Relaxed structures from a DFT study of these cases:
- MoOF4 adsorbed on a full inhibitor layer of acetic acid (bound by AcOH + OH* → C2H3O2* + H2O; 5.4 per nm²) on amorphous Al2O3 with 7.2 OH per nm²
- the reaction [C2H3O2]* + MoOF4 → F* + [C2H3O2]MoOF3* at a full inhibitor layer of acetic acid (bound by AcOH + OH* → C2H3O2* + H2O; 5.4 per nm²) on amorphous Al2O3 with 7.2 OH per nm²
- the reaction MoOF4 → MoOF3* + F* at a full inhibitor layer of acetic acid (bound by AcOH + OH* → C2H3O2* + H2O; 5.4 per nm²) on amorphous Al2O3 with 7.2 OH per nm²
- the reaction O-H* + MoOF4 → O-MoOF3* + HF at a full inhibitor layer of acetic acid (bound by AcOH + OH* → C2H3O2* + H2O; 5.4 per nm²) on amorphous Al2O3 with 7.2 OH per nm²
- MoOF4 adsorbed on a full inhibitor layer of acetic acid (bound by AcOH + OH* → C2H3O2* + H2O; 5.4 per nm²), less one molecule per cell, on amorphous Al2O3 with 7.2 OH per nm²
- the reaction [C2H3O2]* + MoOF4 → F* + [C2H3O2]MoOF3* at a full inhibitor layer of acetic acid (bound by AcOH + OH* → C2H3O2* + H2O; 5.4 per nm²), less one molecule per cell, on amorphous Al2O3 with 7.2 OH per nm²
- the reaction MoOF4 → MoOF3* + F* at a full inhibitor layer of acetic acid (bound by AcOH + OH* → C2H3O2* + H2O; 5.4 per nm²), less one molecule per cell, on amorphous Al2O3 with 7.2 OH per nm²
- the reaction O-H* + MoOF4 → O-MoOF3* + HF at a full inhibitor layer of acetic acid (bound by AcOH + OH* → C2H3O2* + H2O; 5.4 per nm²), less one molecule per cell, on amorphous Al2O3 with 7.2 OH per nm²

They can include metastable forms and reference structures, such as a clean host or a free molecule. Learned potentials proposed many of the starting structures, and made any amorphous part.

A slab (Al36C10F4H24MoO67), relaxed in r2SCAN+rVV10 with the first 52 atoms held:
142
Lattice="10.3634 0 0 -0.0736 10.699 0 0 0 27.5" pbc="T T F"
H 0.559 4.656 6
H 9.607 0.713 6.199
H 5.632 10.403 6.731
O 0.467 5.129 6.829
O 9.748 10.666 6.761
H 9.216 6.821 7.071
O 5.081 10.394 7.52
H 5.85 3.325 7.611
H 1.074 0.032 7.696
O 8.667 6.339 7.703
O 9.895 2.857 7.856
O 7.309 9.059 7.923
O 7.394 1.112 8.008
O 5.21 2.731 8.013
O 2.407 3.369 8.13
Al 9.449 4.684 8.081
Al 1.776 5.05 8.104
O 2.843 6.349 8.106
Al 8.641 10.293 8.097
O 1.708 0.529 8.281
Al 1.059 2.227 8.485
Al 5.694 1.061 8.626
O 7.882 4.029 8.639
O 9.609 8.793 8.656
Al 8.473 2.212 8.85
Al 5.698 9.097 8.78
Al 8.071 7.672 8.858
O 3.776 9.044 9.201
Al 3.864 3.176 9.336
O 0.419 4.942 9.326
O 9.387 0.712 9.424
Al 3.141 7.388 9.432
O 4.031 1.361 9.509
O 6.329 7.542 9.528
Al 2.936 10.63 9.5
O 5.972 10.427 9.972
Al 6.879 4.149 10.114
O 0.801 2.328 10.245
O 5.134 4.168 10.174
Al 10.305 8.272 10.16
O 1.593 7.613 10.329
O 9.011 7.104 10.36
O 7.605 2.534 10.503
O 2.728 4.054 10.619
Al 0.226 0.58 10.739
O 4.096 6.629 10.674
Al 0.954 4.024 10.781
O 1.936 10.629 10.955
O 7.274 5.504 11.122
Al 5.875 6.843 11.183
O 9.971 9.604 11.252
Al 4.009 4.947 11.604
Al 5.918 10.163 11.642
Al 8.883 5.906 11.653
O 10.025 4.534 11.887
Al 8.076 1.887 12.098
Al 2.029 7.304 12.122
O 6.436 8.509 12.135
O 9.744 1.272 12.239
O 6.949 0.597 12.609
O 2.479 5.678 12.634
O 5.289 5.953 12.613
O 4.484 10.636 12.598
Al 2.604 10.489 12.651
O 4.509 3.619 12.834
O 0.37 7.539 12.764
Al 10.135 9.19 12.926
O 2.936 8.618 12.989
O 2.359 1.536 13.141
O 7.713 3.24 13.166
O 8.579 5.983 13.386
O 0.958 10.277 13.558
Al 0.511 1.308 13.687
Al 6.077 3.533 13.743
Al 9.52 4.342 13.753
Al 3.561 2.534 13.946
Al 7.023 8.598 13.851
Al 5.643 0.448 14.007
O 8.789 8.668 13.957
O 0.212 2.957 14.191
Al 5.122 6.179 14.301
Al 2.146 5.449 14.432
Al 9.719 6.988 14.383
O 5.296 2.069 14.503
O 0.409 5.547 14.511
O 5.585 7.861 14.607
Al 3.717 8.384 14.604
O 3.482 6.587 14.849
O 2.826 3.863 14.866
O 6.834 10.137 14.895
O 6.129 4.891 14.966
O 4.222 10.188 15.083
O 9.697 0.952 15.246
O 8.745 4.026 15.471
O 0.57 7.976 15.475
F 2.942 1.474 15.562
H 2.228 3.527 15.587
O 8.41 6.758 15.787
Al 8.315 10.667 15.833
Al 9.874 2.701 15.887
Al 7.583 5.177 15.994
O 2.542 8.768 16.018
H 6.102 9.642 16.156
H 8.351 7.535 16.379
C 1.381 8.28 16.358
O 1.009 3.393 16.693
Mo 3.664 0.037 16.799
O 1.829 5.447 16.808
O 8.499 9.221 16.882
O 7.482 1.051 16.95
F 5.614 9.447 16.995
C 1.166 4.537 17.314
H 4.459 5.411 17.281
H 5.319 6.954 17.315
F 1.928 0.384 17.353
O 4.675 1.21 17.378
O 9.103 2.428 17.565
O 7.152 5.058 17.668
C 8.034 1.819 17.82
C 1.089 8.154 17.803
C 5.005 6.103 17.927
H 0.225 7.514 17.948
H 0.897 9.148 18.214
C 8.624 9.347 18.215
H 1.96 7.747 18.311
F 3.59 9.663 18.31
H 9.81 4.814 18.526
C 6.202 5.413 18.529
H 8.296 7.243 18.583
C 0.524 4.67 18.66
H 4.339 6.454 18.711
O 9.159 10.31 18.718
H 6.942 8.299 18.947
C 8.031 8.217 18.998
C 7.392 2.005 19.141
H 6.49 1.408 19.228
H 0.636 3.744 19.222
H 0.94 5.512 19.206
H 7.173 3.064 19.299
O 6.31 5.186 19.712
H 8.115 1.709 19.902
H 8.342 8.274 20.037

A slab (Al36C10F3H23MoO67), relaxed in r2SCAN+rVV10 with the first 52 atoms held:
140
Lattice="10.3634 0 0 -0.0736 10.699 0 0 0 27.5" pbc="T T F"
H 0.559 4.656 6
H 9.607 0.713 6.199
H 5.632 10.403 6.731
O 0.467 5.129 6.829
O 9.748 10.666 6.761
H 9.216 6.821 7.071
O 5.081 10.394 7.52
H 5.85 3.325 7.611
H 1.074 0.032 7.696
O 8.667 6.339 7.703
O 9.895 2.857 7.856
O 7.309 9.059 7.923
O 7.394 1.112 8.008
O 5.21 2.731 8.013
O 2.407 3.369 8.13
Al 9.449 4.684 8.081
Al 1.776 5.05 8.104
O 2.843 6.349 8.106
Al 8.641 10.293 8.097
O 1.708 0.529 8.281
Al 1.059 2.227 8.485
Al 5.694 1.061 8.626
O 7.882 4.029 8.639
O 9.609 8.793 8.656
Al 8.473 2.212 8.85
Al 5.698 9.097 8.78
Al 8.071 7.672 8.858
O 3.776 9.044 9.201
Al 3.864 3.176 9.336
O 0.419 4.942 9.326
O 9.387 0.712 9.424
Al 3.141 7.388 9.432
O 4.031 1.361 9.509
O 6.329 7.542 9.528
Al 2.936 10.63 9.5
O 5.972 10.427 9.972
Al 6.879 4.149 10.114
O 0.801 2.328 10.245
O 5.134 4.168 10.174
Al 10.305 8.272 10.16
O 1.593 7.613 10.329
O 9.011 7.104 10.36
O 7.605 2.534 10.503
O 2.728 4.054 10.619
Al 0.226 0.58 10.739
O 4.096 6.629 10.674
Al 0.954 4.024 10.781
O 1.936 10.629 10.955
O 7.274 5.504 11.122
Al 5.875 6.843 11.183
O 9.971 9.604 11.252
Al 4.009 4.947 11.604
Al 5.888 10.154 11.635
Al 8.89 5.905 11.667
O 10.018 4.509 11.883
Al 8.069 1.869 12.083
Al 2.009 7.248 12.137
O 6.413 8.506 12.141
O 9.735 1.252 12.244
O 6.87 0.654 12.544
O 5.286 5.952 12.615
O 4.443 10.589 12.596
O 4.571 3.609 12.75
O 2.484 5.628 12.667
O 0.324 7.468 12.717
Al 2.571 10.408 12.679
Al 10.086 9.119 12.91
O 2.902 8.559 13.036
O 7.735 3.21 13.18
O 2.38 1.414 13.332
O 8.558 5.915 13.402
O 0.901 10.207 13.545
Al 0.439 1.215 13.746
Al 6.102 3.503 13.743
Al 9.497 4.28 13.748
Al 3.597 2.562 13.757
Al 6.99 8.607 13.865
Al 5.61 0.424 13.992
O 8.762 8.572 13.953
O 0.181 2.882 14.21
Al 5.14 6.158 14.304
Al 9.7 6.921 14.391
O 5.221 2.053 14.467
Al 2.142 5.38 14.508
O 0.397 5.479 14.491
O 5.578 7.835 14.641
Al 3.719 8.328 14.644
O 2.822 3.728 14.834
O 6.845 10.172 14.76
O 3.5 6.515 14.868
O 6.129 4.852 14.963
O 4.211 10.161 15.107
O 9.607 0.89 15.267
O 0.635 7.917 15.391
H 2.189 3.356 15.505
O 8.728 3.974 15.491
O 8.455 6.691 15.839
Al 8.175 10.637 15.84
Al 9.821 2.63 15.898
Al 7.58 5.137 16.01
O 2.578 8.654 16.105
F 2.122 0.669 16.164
C 1.376 8.22 16.339
H 8.314 7.508 16.363
O 0.998 3.306 16.677
O 1.835 5.361 16.679
Mo 3.657 10.661 16.844
O 8.35 9.179 16.879
O 7.381 1.043 16.968
O 4.504 1.4 17.135
C 1.183 4.468 17.242
H 4.456 5.231 17.223
H 5.182 6.835 17.342
F 4.901 9.446 17.542
O 9.056 2.365 17.581
O 7.12 5.013 17.676
C 7.964 1.794 17.834
H 0.098 7.468 17.841
C 0.944 8.143 17.752
C 4.92 5.939 17.913
H 0.654 9.142 18.086
C 8.455 9.294 18.211
H 1.775 7.821 18.375
F 2.701 10.336 18.405
H 9.869 4.795 18.49
C 6.152 5.332 18.53
C 0.588 4.663 18.599
H 8.149 7.198 18.602
H 4.204 6.209 18.685
O 9.009 10.239 18.73
H 6.744 8.225 18.844
C 7.828 8.172 18.978
H 1.014 5.532 19.091
H 6.365 1.499 19.208
C 7.327 2 19.155
H 0.724 3.765 19.198
H 7.221 3.067 19.359
O 6.272 5.138 19.718
H 8.002 1.587 19.907
H 8.065 8.255 20.034

A slab (Al36C10H24O66), relaxed in r2SCAN+rVV10 with the first 52 atoms held:
136
Lattice="10.3634 0 0 -0.0736 10.699 0 0 0 27.5" pbc="T T F"
H 0.559 4.656 6
H 9.607 0.713 6.199
H 5.632 10.403 6.731
O 0.467 5.129 6.829
O 9.748 10.666 6.761
H 9.216 6.821 7.071
O 5.081 10.394 7.52
H 5.85 3.325 7.611
H 1.074 0.032 7.696
O 8.667 6.339 7.703
O 9.895 2.857 7.856
O 7.309 9.059 7.923
O 7.394 1.112 8.008
O 5.21 2.731 8.013
O 2.407 3.369 8.13
Al 9.449 4.684 8.081
Al 1.776 5.05 8.104
O 2.843 6.349 8.106
Al 8.641 10.293 8.097
O 1.708 0.529 8.281
Al 1.059 2.227 8.485
Al 5.694 1.061 8.626
O 7.882 4.029 8.639
O 9.609 8.793 8.656
Al 8.473 2.212 8.85
Al 5.698 9.097 8.78
Al 8.071 7.672 8.858
O 3.776 9.044 9.201
Al 3.864 3.176 9.336
O 0.419 4.942 9.326
O 9.387 0.712 9.424
Al 3.141 7.388 9.432
O 4.031 1.361 9.509
O 6.329 7.542 9.528
Al 2.936 10.63 9.5
O 5.972 10.427 9.972
Al 6.879 4.149 10.114
O 0.801 2.328 10.245
O 5.134 4.168 10.174
Al 10.305 8.272 10.16
O 1.593 7.613 10.329
O 9.011 7.104 10.36
O 7.605 2.534 10.503
O 2.728 4.054 10.619
Al 0.226 0.58 10.739
O 4.096 6.629 10.674
Al 0.954 4.024 10.781
O 1.936 10.629 10.955
O 7.274 5.504 11.122
Al 5.875 6.843 11.183
O 9.971 9.604 11.252
Al 4.009 4.947 11.604
Al 5.889 10.174 11.634
Al 8.894 5.902 11.679
O 10.041 4.505 11.928
Al 8.071 1.859 12.104
Al 1.976 7.303 12.099
O 6.37 8.493 12.123
O 9.755 1.262 12.294
O 2.433 5.661 12.548
O 4.408 10.602 12.503
O 6.836 0.684 12.556
O 5.273 5.947 12.62
O 0.303 7.477 12.744
Al 2.565 10.4 12.675
O 4.53 3.631 12.795
Al 10.04 9.135 12.921
O 2.883 8.533 13.019
O 2.335 1.437 13.223
O 7.721 3.203 13.218
O 8.573 5.902 13.422
O 0.893 10.173 13.576
Al 3.51 2.578 13.76
Al 6.065 3.456 13.77
Al 9.464 4.284 13.8
Al 6.903 8.556 13.844
Al 0.477 1.172 13.866
O 8.684 8.573 13.923
Al 5.429 0.381 14.005
O 0.184 2.878 14.347
Al 2.106 5.407 14.272
Al 5.087 6.12 14.313
Al 9.667 6.956 14.427
O 5.111 2.038 14.504
O 0.407 5.514 14.598
H 1.525 3.329 14.66
O 2.502 3.718 14.693
O 5.494 7.793 14.651
Al 3.634 8.319 14.673
O 6.675 10.103 14.7
O 3.427 6.429 14.869
O 4.012 10.134 14.939
O 6.083 4.816 14.988
O 9.351 0.878 15.215
O 8.705 3.997 15.518
O 0.402 8.004 15.526
H 3.337 10.596 15.469
O 1.777 1.013 15.759
O 8.341 6.711 15.819
Al 7.956 10.598 15.783
Al 9.592 2.523 15.959
Al 7.524 5.139 16.032
O 2.482 8.534 16.088
H 8.215 7.507 16.373
C 1.265 8.335 16.373
O 7.006 0.95 16.85
C 1.721 1.761 16.764
O 8.153 9.2 16.89
O 0.722 2.522 17.012
H 3.726 2.269 17.19
O 8.567 2.361 17.537
C 2.882 1.805 17.709
C 7.487 1.752 17.726
O 6.966 5.041 17.677
C 0.864 8.567 17.793
H 0.443 9.573 17.873
H 3.186 0.79 17.968
H 9.456 5.757 17.973
H 0.084 7.868 18.088
C 8.12 9.38 18.216
H 6.875 7.606 18.344
H 1.723 8.488 18.454
H 2.651 2.375 18.604
H 6.064 2.863 18.809
H 9.48 4.227 18.837
O 8.661 10.325 18.751
C 7.565 5.138 18.865
C 9.073 5.24 18.855
C 6.704 1.99 18.965
C 7.354 8.343 18.982
H 6.083 1.127 19.191
H 6.591 8.852 19.573
H 8.01 7.848 19.698
H 7.369 2.223 19.792
H 9.416 5.73 19.764
O 6.93 5.112 19.893

A slab (Al36C10H24O66), relaxed in r2SCAN+rVV10 with the first 52 atoms held:
136
Lattice="10.3634 0 0 -0.0736 10.699 0 0 0 27.5" pbc="T T F"
H 0.559 4.656 6
H 9.607 0.713 6.199
H 5.632 10.403 6.731
O 0.467 5.129 6.829
O 9.748 10.666 6.761
H 9.216 6.821 7.071
O 5.081 10.394 7.52
H 5.85 3.325 7.611
H 1.074 0.032 7.696
O 8.667 6.339 7.703
O 9.895 2.857 7.856
O 7.309 9.059 7.923
O 7.394 1.112 8.008
O 5.21 2.731 8.013
O 2.407 3.369 8.13
Al 9.449 4.684 8.081
Al 1.776 5.05 8.104
O 2.843 6.349 8.106
Al 8.641 10.293 8.097
O 1.708 0.529 8.281
Al 1.059 2.227 8.485
Al 5.694 1.061 8.626
O 7.882 4.029 8.639
O 9.609 8.793 8.656
Al 8.473 2.212 8.85
Al 5.698 9.097 8.78
Al 8.071 7.672 8.858
O 3.776 9.044 9.201
Al 3.864 3.176 9.336
O 0.419 4.942 9.326
O 9.387 0.712 9.424
Al 3.141 7.388 9.432
O 4.031 1.361 9.509
O 6.329 7.542 9.528
Al 2.936 10.63 9.5
O 5.972 10.427 9.972
Al 6.879 4.149 10.114
O 0.801 2.328 10.245
O 5.134 4.168 10.174
Al 10.305 8.272 10.16
O 1.593 7.613 10.329
O 9.011 7.104 10.36
O 7.605 2.534 10.503
O 2.728 4.054 10.619
Al 0.226 0.58 10.739
O 4.096 6.629 10.674
Al 0.954 4.024 10.781
O 1.936 10.629 10.955
O 7.274 5.504 11.122
Al 5.875 6.843 11.183
O 9.971 9.604 11.252
Al 4.009 4.947 11.604
Al 5.882 10.177 11.634
Al 8.896 5.906 11.684
O 10.039 4.502 11.928
Al 8.068 1.852 12.097
Al 1.974 7.303 12.099
O 6.385 8.505 12.111
O 9.751 1.267 12.285
O 2.43 5.66 12.537
O 4.408 10.598 12.519
O 6.841 0.673 12.563
O 5.268 5.947 12.629
O 0.29 7.46 12.728
Al 2.558 10.396 12.675
O 4.533 3.607 12.764
Al 10.04 9.119 12.923
O 2.867 8.539 13.03
O 2.331 1.432 13.227
O 7.73 3.195 13.21
O 8.569 5.89 13.432
O 0.881 10.181 13.567
Al 3.52 2.568 13.746
Al 6.066 3.45 13.737
Al 0.464 1.176 13.833
Al 9.463 4.272 13.793
Al 6.904 8.59 13.834
O 8.683 8.556 13.939
Al 5.435 0.377 14.023
O 0.201 2.879 14.337
Al 2.118 5.403 14.258
Al 5.102 6.139 14.337
Al 9.664 6.932 14.438
O 5.118 2.039 14.5
H 1.546 3.327 14.646
O 0.417 5.5 14.596
O 5.483 7.834 14.598
O 2.521 3.716 14.679
Al 3.645 8.333 14.683
O 6.7 10.127 14.738
O 6.091 4.794 14.945
O 3.426 6.434 14.859
O 4.019 10.142 14.968
O 9.384 0.892 15.227
O 0.466 8.003 15.442
O 8.706 3.979 15.524
H 3.324 10.62 15.462
O 1.86 1.023 15.808
Al 8.003 10.602 15.808
O 8.403 6.656 15.88
Al 9.652 2.539 15.964
Al 7.506 5.121 16.008
O 2.507 8.491 16.132
C 1.333 8.071 16.347
H 8.19 7.488 16.35
C 1.802 1.818 16.77
O 8.258 9.163 16.864
O 7.119 0.922 16.971
O 0.802 2.589 16.987
O 5.595 6.5 17.171
H 3.497 2.863 17.443
H 3.642 1.103 17.608
O 8.684 2.378 17.574
C 2.962 1.947 17.712
O 6.952 4.83 17.697
C 7.626 1.756 17.8
H 0.196 6.937 17.75
C 0.993 7.678 17.75
C 5.967 5.648 17.976
C 8.509 9.291 18.16
H 1.88 7.297 18.25
H 0.657 8.57 18.287
H 8.349 7.183 18.582
O 9.058 10.268 18.633
H 2.614 2.049 18.74
H 5.836 1.942 18.931
H 6.93 8.138 18.971
C 8.023 8.139 18.996
C 6.912 1.959 19.092
C 5.345 5.474 19.33
H 4.88 4.488 19.387
H 4.599 6.243 19.508
H 7.228 2.887 19.558
H 7.172 1.115 19.736
H 8.374 8.244 20.019
H 6.118 5.506 20.099

A slab (Al36C10F4H24MoO67), relaxed in r2SCAN+rVV10 with the first 52 atoms held:
142
Lattice="10.3634 0 0 -0.0736 10.699 0 0 0 27.5" pbc="T T F"
H 0.559 4.656 6
H 9.607 0.713 6.199
H 5.632 10.403 6.731
O 0.467 5.129 6.829
O 9.748 10.666 6.761
H 9.216 6.821 7.071
O 5.081 10.394 7.52
H 5.85 3.325 7.611
H 1.074 0.032 7.696
O 8.667 6.339 7.703
O 9.895 2.857 7.856
O 7.309 9.059 7.923
O 7.394 1.112 8.008
O 5.21 2.731 8.013
O 2.407 3.369 8.13
Al 9.449 4.684 8.081
Al 1.776 5.05 8.104
O 2.843 6.349 8.106
Al 8.641 10.293 8.097
O 1.708 0.529 8.281
Al 1.059 2.227 8.485
Al 5.694 1.061 8.626
O 7.882 4.029 8.639
O 9.609 8.793 8.656
Al 8.473 2.212 8.85
Al 5.698 9.097 8.78
Al 8.071 7.672 8.858
O 3.776 9.044 9.201
Al 3.864 3.176 9.336
O 0.419 4.942 9.326
O 9.387 0.712 9.424
Al 3.141 7.388 9.432
O 4.031 1.361 9.509
O 6.329 7.542 9.528
Al 2.936 10.63 9.5
O 5.972 10.427 9.972
Al 6.879 4.149 10.114
O 0.801 2.328 10.245
O 5.134 4.168 10.174
Al 10.305 8.272 10.16
O 1.593 7.613 10.329
O 9.011 7.104 10.36
O 7.605 2.534 10.503
O 2.728 4.054 10.619
Al 0.226 0.58 10.739
O 4.096 6.629 10.674
Al 0.954 4.024 10.781
O 1.936 10.629 10.955
O 7.274 5.504 11.122
Al 5.875 6.843 11.183
O 9.971 9.604 11.252
Al 4.009 4.947 11.604
Al 5.91 10.117 11.64
Al 8.89 5.923 11.699
O 10.061 4.526 11.925
Al 8.043 1.847 12.097
Al 1.928 7.302 12.108
O 6.43 8.449 12.124
O 9.73 1.266 12.269
O 4.406 10.531 12.51
O 6.834 0.645 12.574
O 5.301 5.928 12.639
Al 2.52 10.449 12.639
O 2.547 5.736 12.654
O 0.244 7.462 12.705
O 4.506 3.61 12.759
Al 9.982 9.137 12.923
O 2.721 8.602 12.999
O 2.304 1.446 13.187
O 7.709 3.198 13.182
O 8.609 5.89 13.46
O 0.837 10.194 13.563
Al 3.525 2.538 13.727
Al 0.399 1.164 13.84
Al 6.057 3.474 13.751
Al 9.491 4.276 13.778
Al 6.833 8.457 13.914
Al 5.44 0.388 13.98
O 8.675 8.579 13.978
O 0.179 2.858 14.334
Al 2.159 5.257 14.297
Al 5.236 6.202 14.344
O 5.033 7.971 14.34
Al 9.765 6.938 14.42
O 5.128 2.037 14.462
O 0.485 5.484 14.511
H 1.481 3.212 14.635
Al 3.517 8.686 14.572
O 2.483 3.584 14.709
O 6.584 10.023 14.738
O 3.82 10.392 14.934
O 6.096 4.753 14.971
F 6.902 6.969 15.004
O 9.275 0.891 15.162
O 3.573 5.954 15.233
O 0.671 8.072 15.315
H 3.202 0.205 15.421
O 8.722 4.027 15.454
Al 7.925 10.555 15.748
O 1.701 0.966 15.785
Al 9.515 2.532 15.931
Al 7.64 5.324 15.869
O 8.976 6.599 16.075
O 2.686 8.278 16.154
C 1.388 8.293 16.295
H 8.637 7.435 16.442
O 6.943 0.9 16.804
C 1.61 1.694 16.809
O 8.205 9.205 16.888
O 0.624 2.472 17.018
F 1.76 5.714 17.04
F 5.083 7.098 16.999
Mo 3.587 6.033 17.182
H 3.657 1.885 17.338
O 8.431 2.407 17.447
O 6.982 5.23 17.488
C 7.36 1.784 17.627
O 4.159 4.548 17.618
C 0.859 8.606 17.641
H 0.376 9.586 17.592
C 2.707 1.653 17.827
H 0.092 7.877 17.9
H 2.787 0.638 18.222
C 8.258 9.482 18.195
H 9.393 5.619 18.386
H 1.646 8.621 18.388
H 2.527 2.352 18.638
H 5.879 2.954 18.556
H 6.749 8.006 18.616
O 8.81 10.481 18.615
C 6.514 2.099 18.808
C 7.289 5.284 18.766
F 3.213 6.89 18.77
H 5.882 1.251 19.062
H 8.997 4.058 19.066
C 8.749 5.121 19.114
C 7.622 8.459 19.08
H 8.346 7.662 19.264
O 6.429 5.42 19.616
H 7.134 2.392 19.651
H 7.372 8.9 20.041
H 8.937 5.48 20.124

A slab (Al36C10F4H24MoO67), relaxed in r2SCAN+rVV10 with the first 52 atoms held:
142
Lattice="10.3634 0 0 -0.0736 10.699 0 0 0 27.5" pbc="T T F"
H 0.559 4.656 6
H 9.607 0.713 6.199
H 5.632 10.403 6.731
O 0.467 5.129 6.829
O 9.748 10.666 6.761
H 9.216 6.821 7.071
O 5.081 10.394 7.52
H 5.85 3.325 7.611
H 1.074 0.032 7.696
O 8.667 6.339 7.703
O 9.895 2.857 7.856
O 7.309 9.059 7.923
O 7.394 1.112 8.008
O 5.21 2.731 8.013
O 2.407 3.369 8.13
Al 9.449 4.684 8.081
Al 1.776 5.05 8.104
O 2.843 6.349 8.106
Al 8.641 10.293 8.097
O 1.708 0.529 8.281
Al 1.059 2.227 8.485
Al 5.694 1.061 8.626
O 7.882 4.029 8.639
O 9.609 8.793 8.656
Al 8.473 2.212 8.85
Al 5.698 9.097 8.78
Al 8.071 7.672 8.858
O 3.776 9.044 9.201
Al 3.864 3.176 9.336
O 0.419 4.942 9.326
O 9.387 0.712 9.424
Al 3.141 7.388 9.432
O 4.031 1.361 9.509
O 6.329 7.542 9.528
Al 2.936 10.63 9.5
O 5.972 10.427 9.972
Al 6.879 4.149 10.114
O 0.801 2.328 10.245
O 5.134 4.168 10.174
Al 10.305 8.272 10.16
O 1.593 7.613 10.329
O 9.011 7.104 10.36
O 7.605 2.534 10.503
O 2.728 4.054 10.619
Al 0.226 0.58 10.739
O 4.096 6.629 10.674
Al 0.954 4.024 10.781
O 1.936 10.629 10.955
O 7.274 5.504 11.122
Al 5.875 6.843 11.183
O 9.971 9.604 11.252
Al 4.009 4.947 11.604
Al 5.918 10.118 11.635
Al 8.887 5.926 11.705
O 10.054 4.526 11.922
Al 8.048 1.85 12.095
Al 1.932 7.294 12.112
O 6.453 8.449 12.104
O 9.734 1.268 12.267
O 4.414 10.533 12.5
O 6.843 0.644 12.57
O 5.309 5.925 12.637
Al 2.527 10.443 12.636
O 4.51 3.606 12.75
O 2.547 5.735 12.672
O 0.235 7.455 12.7
Al 9.991 9.136 12.923
O 2.725 8.602 12.992
O 2.307 1.44 13.185
O 7.711 3.201 13.179
O 8.6 5.889 13.477
O 0.842 10.191 13.565
Al 3.531 2.533 13.72
Al 6.057 3.483 13.737
Al 0.412 1.165 13.829
Al 9.505 4.266 13.773
Al 6.835 8.455 13.888
Al 5.451 0.392 13.971
O 8.686 8.602 14.001
O 0.163 2.845 14.34
Al 2.166 5.259 14.336
Al 5.21 6.221 14.341
O 5.048 7.99 14.297
Al 9.798 6.925 14.42
O 5.142 2.042 14.455
O 0.476 5.453 14.49
H 1.502 3.2 14.641
Al 3.53 8.689 14.566
O 2.483 3.571 14.689
O 6.591 10.013 14.719
O 3.84 10.402 14.918
O 6.102 4.767 14.962
F 6.912 6.986 15.002
O 9.293 0.877 15.158
O 3.605 5.933 15.205
O 0.731 7.998 15.292
H 3.227 0.203 15.422
O 8.708 4.02 15.46
Al 7.97 10.496 15.688
O 1.715 0.961 15.8
Al 7.651 5.357 15.769
Al 9.503 2.523 15.925
O 8.982 6.591 16.072
O 2.716 8.339 16.146
C 1.447 8.202 16.29
H 8.656 7.446 16.407
O 6.99 0.803 16.788
F 5.123 6.896 16.827
C 1.552 1.61 16.863
F 1.92 5.487 16.879
O 8.288 9.168 16.851
O 0.579 2.414 17.047
O 4.058 3.978 17.077
Mo 3.785 5.614 17.178
O 8.388 2.393 17.457
O 7.128 5.23 17.505
C 7.375 1.677 17.629
H 3.482 1.115 17.657
C 0.904 8.34 17.663
H 0.43 9.322 17.732
H 0.148 7.575 17.827
C 2.495 1.411 18.01
C 8.342 9.371 18.162
H 1.696 8.267 18.401
H 2.093 0.607 18.632
H 2.555 2.309 18.618
H 5.744 2.587 18.616
C 6.511 5.184 18.597
O 5.267 5.353 18.747
F 3.091 6.37 18.734
H 8.35 7.314 18.69
H 6.76 8.055 18.706
O 8.795 10.383 18.661
C 6.526 1.856 18.843
C 7.809 8.222 18.963
H 6.039 0.917 19.094
H 8.219 4.41 19.617
H 7.124 2.211 19.676
C 7.299 4.941 19.852
H 7.915 8.42 20.027
H 7.552 5.909 20.287
H 6.699 4.402 20.581
